Relaxed structures from a DFT study of BBB adsorbed on Ni-terminated δ-Ni2Si(100) (axes b < a < c)

They can include metastable forms and reference structures, such as a clean host or a free molecule. Learned potentials proposed many of the starting structures, and made any amorphous part.

A slab (B3Ni48Si24), relaxed in rev-vdW-DF2 with the first 32 atoms held:
75
Lattice="10.2355 0 0 -0.551 10.2207 0 0 0 20" pbc="T T F"
Ni 0.311 1.679 6
Ni 7.85 4.234 6
Ni 5.154 6.789 6
Ni 2.457 9.344 6
Ni 4.737 0.949 6.646
Ni 2.041 3.504 6.646
Ni 9.58 6.059 6.646
Ni 6.883 8.614 6.646
Si 9.008 0.055 6.872
Si 6.311 2.61 6.872
Si 3.615 5.165 6.872
Si 0.918 7.72 6.872
Si 2.542 1.332 7.232
Si -0.155 3.887 7.232
Si 7.384 6.443 7.232
Si 4.687 8.998 7.232
Ni 8.507 2.226 7.459
Ni 5.81 4.782 7.459
Ni 3.114 7.337 7.459
Ni 0.417 9.892 7.459
Ni 6.777 0.401 8.104
Ni 4.081 2.956 8.104
Ni 1.384 5.511 8.104
Ni 8.923 8.067 8.104
Ni 0.762 2.154 8.508
Ni 8.3 4.709 8.508
Ni 5.604 7.264 8.508
Ni 2.907 9.819 8.508
Ni 9.268 0.329 9.154
Ni 6.571 2.884 9.154
Ni 3.874 5.439 9.154
Ni 1.178 7.994 9.154
Si 4.992 1.217 9.249
Si 2.293 3.792 9.365
Si 9.851 6.345 9.419
Si 7.157 8.882 9.365
Si 8.745 2.472 9.793
Si 6.042 5.033 9.793
Si 3.319 7.567 9.784
Si 0.635 10.11 9.784
Ni 2.773 1.601 9.891
Ni 4.943 9.243 9.891
Ni 0.072 4.137 9.961
Ni 7.622 6.683 9.961
Ni 7.218 0.842 10.56
Ni 4.498 3.42 10.56
Ni 1.833 5.925 10.559
Ni 9.312 8.538 10.559
Ni 2.541 9.433 10.888
Ni 0.359 1.626 11.07
Ni 7.888 4.274 11.095
Ni 5.098 6.834 11.07
Ni 4.778 0.991 11.462
Ni 2.019 3.453 11.6
Ni 6.834 8.59 11.6
Ni 9.6 6.081 11.662
Si 2.499 1.287 12.213
Ni 8.528 2.167 12.24
Si 6.343 2.643 12.225
Ni 5.749 4.8 12.24
Si 3.518 5.157 12.221
Si 4.645 8.953 12.213
Si 8.454 10.179 12.221
Si -0.165 3.868 12.276
Si 7.365 6.431 12.276
Ni 2.94 7.44 12.307
Ni 0.53 9.724 12.307
Si 0.772 7.566 12.911
Ni 6.691 0.351 12.962
Ni 4.036 2.867 12.962
Ni 1.377 5.427 12.968
Ni 8.839 8.055 12.968
B 2.594 9.488 12.953
B 4.24 0.423 13.508
B 5.358 1.605 13.661

A slab (B3Ni48Si24), relaxed in rev-vdW-DF2 with the first 32 atoms held:
75
Lattice="10.2355 0 0 -0.551 10.2207 0 0 0 20" pbc="T T F"
Ni 0.311 1.679 6
Ni 7.85 4.234 6
Ni 5.154 6.789 6
Ni 2.457 9.344 6
Ni 4.737 0.949 6.646
Ni 2.041 3.504 6.646
Ni 9.58 6.059 6.646
Ni 6.883 8.614 6.646
Si 9.008 0.055 6.872
Si 6.311 2.61 6.872
Si 3.615 5.165 6.872
Si 0.918 7.72 6.872
Si 2.542 1.332 7.232
Si -0.155 3.887 7.232
Si 7.384 6.443 7.232
Si 4.687 8.998 7.232
Ni 8.507 2.226 7.459
Ni 5.81 4.782 7.459
Ni 3.114 7.337 7.459
Ni 0.417 9.892 7.459
Ni 6.777 0.401 8.104
Ni 4.081 2.956 8.104
Ni 1.384 5.511 8.104
Ni 8.923 8.067 8.104
Ni 0.762 2.154 8.508
Ni 8.3 4.709 8.508
Ni 5.604 7.264 8.508
Ni 2.907 9.819 8.508
Ni 9.268 0.329 9.154
Ni 6.571 2.884 9.154
Ni 3.874 5.439 9.154
Ni 1.178 7.994 9.154
Si 4.972 1.196 9.261
Si 2.289 3.786 9.38
Si 7.152 8.877 9.379
Si 9.844 6.338 9.46
Si 8.778 2.493 9.706
Si 6.062 5.067 9.706
Si 3.365 7.559 9.812
Si 0.625 10.155 9.812
Ni 2.762 1.593 9.934
Ni 4.936 9.232 9.934
Ni 0.102 4.144 9.999
Ni 7.626 6.713 9.999
Ni 7.35 0.808 10.562
Ni 4.457 3.55 10.562
Ni 1.763 5.983 10.558
Ni 9.373 8.47 10.558
Ni 7.876 4.261 10.923
Ni 2.441 9.328 11.042
Ni 0.184 1.766 11.148
Ni 5.247 6.666 11.148
Ni 4.646 0.853 11.466
Si 6.246 2.541 11.52
Ni 2.151 3.456 11.658
Ni 6.83 8.722 11.658
Ni 9.507 5.982 11.788
Ni 3.124 7.279 12.221
Ni 0.358 9.899 12.221
Si 8.892 0.149 12.341
Si 2.535 1.294 12.278
Si -0.013 3.826 12.343
Si 3.715 5.054 12.341
Si 7.315 6.581 12.343
Si 0.875 7.675 12.302
Si 4.65 8.989 12.278
Ni 8.34 2.429 12.592
Ni 6.021 4.626 12.592
Ni 6.562 0.665 12.945
Ni 4.356 2.756 12.945
Ni 1.478 5.482 12.919
Ni 8.889 8.159 12.919
B 8.329 4.739 12.968
B 6.318 2.617 13.622
B 7.413 3.772 13.871

A slab (B3Ni48Si24), relaxed in rev-vdW-DF2 with the first 32 atoms held:
75
Lattice="10.2355 0 0 -0.551 10.2207 0 0 0 20" pbc="T T F"
Ni 0.311 1.679 6
Ni 7.85 4.234 6
Ni 5.154 6.789 6
Ni 2.457 9.344 6
Ni 4.737 0.949 6.646
Ni 2.041 3.504 6.646
Ni 9.58 6.059 6.646
Ni 6.883 8.614 6.646
Si 9.008 0.055 6.872
Si 6.311 2.61 6.872
Si 3.615 5.165 6.872
Si 0.918 7.72 6.872
Si 2.542 1.332 7.232
Si -0.155 3.887 7.232
Si 7.384 6.443 7.232
Si 4.687 8.998 7.232
Ni 8.507 2.226 7.459
Ni 5.81 4.782 7.459
Ni 3.114 7.337 7.459
Ni 0.417 9.892 7.459
Ni 6.777 0.401 8.104
Ni 4.081 2.956 8.104
Ni 1.384 5.511 8.104
Ni 8.923 8.067 8.104
Ni 0.762 2.154 8.508
Ni 8.3 4.709 8.508
Ni 5.604 7.264 8.508
Ni 2.907 9.819 8.508
Ni 9.268 0.329 9.154
Ni 6.571 2.884 9.154
Ni 3.874 5.439 9.154
Ni 1.178 7.994 9.154
Si 9.814 6.306 9.261
Si 2.31 3.767 9.379
Si 7.131 8.897 9.379
Si 5.002 1.228 9.46
Si 3.385 7.603 9.706
Si 0.668 10.177 9.706
Si 8.758 2.448 9.812
Si 6.018 5.044 9.812
Ni 0.093 4.122 9.934
Ni 7.605 6.703 9.934
Ni 2.784 1.602 9.999
Ni 4.944 9.254 9.999
Ni 7.156 0.872 10.558
Ni 4.531 3.36 10.558
Ni 1.957 5.919 10.562
Ni 9.299 8.661 10.562
Ni 2.482 9.371 10.923
Ni 7.835 4.218 11.042
Ni 0.405 1.556 11.148
Ni 5.026 6.876 11.148
Ni 9.489 5.963 11.466
Si 0.853 7.651 11.519
Ni 1.987 3.611 11.657
Ni 6.993 8.567 11.657
Ni 4.665 0.872 11.788
Ni 8.517 2.168 12.221
Ni 5.751 4.788 12.221
Si 2.473 1.471 12.342
Si 6.268 2.564 12.303
Si -0.193 3.879 12.278
Si 3.498 5.259 12.341
Si 7.377 6.404 12.278
Si 4.829 8.936 12.342
Si 8.557 10.164 12.341
Ni 2.947 7.539 12.592
Ni 0.628 9.736 12.592
Ni 6.871 0.371 12.919
Ni 4.046 3.048 12.919
Ni 1.169 5.775 12.945
Ni 9.198 7.866 12.945
B 2.936 9.849 12.969
B 0.925 7.727 13.622
B 2.02 8.883 13.872

A slab (B3Ni48Si24), relaxed in rev-vdW-DF2 with the first 32 atoms held:
75
Lattice="10.2355 0 0 -0.551 10.2207 0 0 0 20" pbc="T T F"
Ni 0.311 1.679 6
Ni 7.85 4.234 6
Ni 5.154 6.789 6
Ni 2.457 9.344 6
Ni 4.737 0.949 6.646
Ni 2.041 3.504 6.646
Ni 9.58 6.059 6.646
Ni 6.883 8.614 6.646
Si 9.008 0.055 6.872
Si 6.311 2.61 6.872
Si 3.615 5.165 6.872
Si 0.918 7.72 6.872
Si 2.542 1.332 7.232
Si -0.155 3.887 7.232
Si 7.384 6.443 7.232
Si 4.687 8.998 7.232
Ni 8.507 2.226 7.459
Ni 5.81 4.782 7.459
Ni 3.114 7.337 7.459
Ni 0.417 9.892 7.459
Ni 6.777 0.401 8.104
Ni 4.081 2.956 8.104
Ni 1.384 5.511 8.104
Ni 8.923 8.067 8.104
Ni 0.762 2.154 8.508
Ni 8.3 4.709 8.508
Ni 5.604 7.264 8.508
Ni 2.907 9.819 8.508
Ni 9.268 0.329 9.154
Ni 6.571 2.884 9.154
Ni 3.874 5.439 9.154
Ni 1.178 7.994 9.154
Si 7.137 8.883 9.25
Si 4.99 1.237 9.365
Si 2.312 3.79 9.419
Si 9.854 6.327 9.365
Si 8.739 2.478 9.793
Si 6.016 5.011 9.784
Si 3.332 7.554 9.784
Si 0.655 10.137 9.793
Ni 7.639 6.688 9.891
Ni 4.919 9.266 9.891
Ni 2.769 1.582 9.961
Ni 0.083 4.128 9.962
Ni 7.194 0.865 10.56
Ni 4.53 3.37 10.559
Ni 1.773 5.982 10.559
Ni 9.364 8.508 10.56
Ni 5.237 6.878 10.888
Ni 0.349 1.719 11.095
Ni 7.795 4.279 11.07
Ni 2.505 9.291 11.07
Ni 6.923 8.657 11.464
Ni 4.716 0.898 11.6
Ni 9.531 6.035 11.6
Ni 2.061 3.525 11.662
Si 9.04 0.088 12.226
Ni 8.446 2.245 12.24
Si 6.215 2.602 12.221
Si 7.342 6.397 12.213
Si 0.915 7.623 12.221
Si 4.645 8.953 12.213
Ni 0.439 9.832 12.24
Si 2.531 1.312 12.276
Si -0.174 3.876 12.276
Ni 5.636 4.885 12.307
Ni 3.226 7.169 12.308
Si 3.469 5.011 12.909
Ni 6.732 0.313 12.962
Ni 4.074 2.871 12.969
Ni 1.3 5.5 12.969
B 5.29 6.934 12.953
Ni 8.837 8.017 12.962
B 6.386 8.088 13.51
B 7.504 9.27 13.66

A slab (B3Ni48Si24), relaxed in rev-vdW-DF2 with the first 32 atoms held:
75
Lattice="10.2355 0 0 -0.551 10.2207 0 0 0 20" pbc="T T F"
Ni 0.311 1.679 6
Ni 7.85 4.234 6
Ni 5.154 6.789 6
Ni 2.457 9.344 6
Ni 4.737 0.949 6.646
Ni 2.041 3.504 6.646
Ni 9.58 6.059 6.646
Ni 6.883 8.614 6.646
Si 9.008 0.055 6.872
Si 6.311 2.61 6.872
Si 3.615 5.165 6.872
Si 0.918 7.72 6.872
Si 2.542 1.332 7.232
Si -0.155 3.887 7.232
Si 7.384 6.443 7.232
Si 4.687 8.998 7.232
Ni 8.507 2.226 7.459
Ni 5.81 4.782 7.459
Ni 3.114 7.337 7.459
Ni 0.417 9.892 7.459
Ni 6.777 0.401 8.104
Ni 4.081 2.956 8.104
Ni 1.384 5.511 8.104
Ni 8.923 8.067 8.104
Ni 0.762 2.154 8.508
Ni 8.3 4.709 8.508
Ni 5.604 7.264 8.508
Ni 2.907 9.819 8.508
Ni 9.268 0.329 9.154
Ni 6.571 2.884 9.154
Ni 3.874 5.439 9.154
Ni 1.178 7.994 9.154
Si 7.123 8.895 9.306
Si 2.307 3.751 9.399
Si 9.817 6.313 9.39
Si 4.987 1.232 9.504
Si 3.391 7.577 9.73
Si 0.652 10.195 9.679
Si 8.757 2.469 9.815
Si 6.049 5.027 9.787
Ni 7.63 6.723 9.949
Ni 0.091 4.141 9.987
Ni 4.923 9.256 9.986
Ni 2.769 1.594 10.057
Ni 7.151 0.897 10.56
Ni 4.515 3.377 10.56
Ni 1.957 5.856 10.58
Ni 9.308 8.669 10.621
Ni 2.442 9.373 10.863
Ni 7.934 4.348 11.034
Ni 5.174 6.831 11.045
Ni 0.385 1.52 11.196
Si 0.96 7.675 11.438
Ni 6.897 8.665 11.535
Ni 1.974 3.537 11.699
Ni 9.498 6.149 11.728
Ni 4.589 0.761 11.838
Ni 8.472 2.279 12.204
Ni 5.801 4.724 12.205
Si 9.043 0.059 12.293
Si 6.203 2.487 12.276
Si -0.166 3.965 12.32
Si 3.568 5.134 12.312
Si 7.256 6.488 12.274
Si 2.434 1.335 12.429
Ni 3.181 7.414 12.355
Si 4.838 8.926 12.388
Ni 0.536 9.64 12.68
Ni 6.847 0.375 12.944
Ni 4.03 2.941 12.925
B 2.68 9.473 12.876
Ni 1.332 5.811 12.992
Ni 8.72 8.091 13.042
B 0.224 7.468 13.455
B 1.73 8.181 13.493
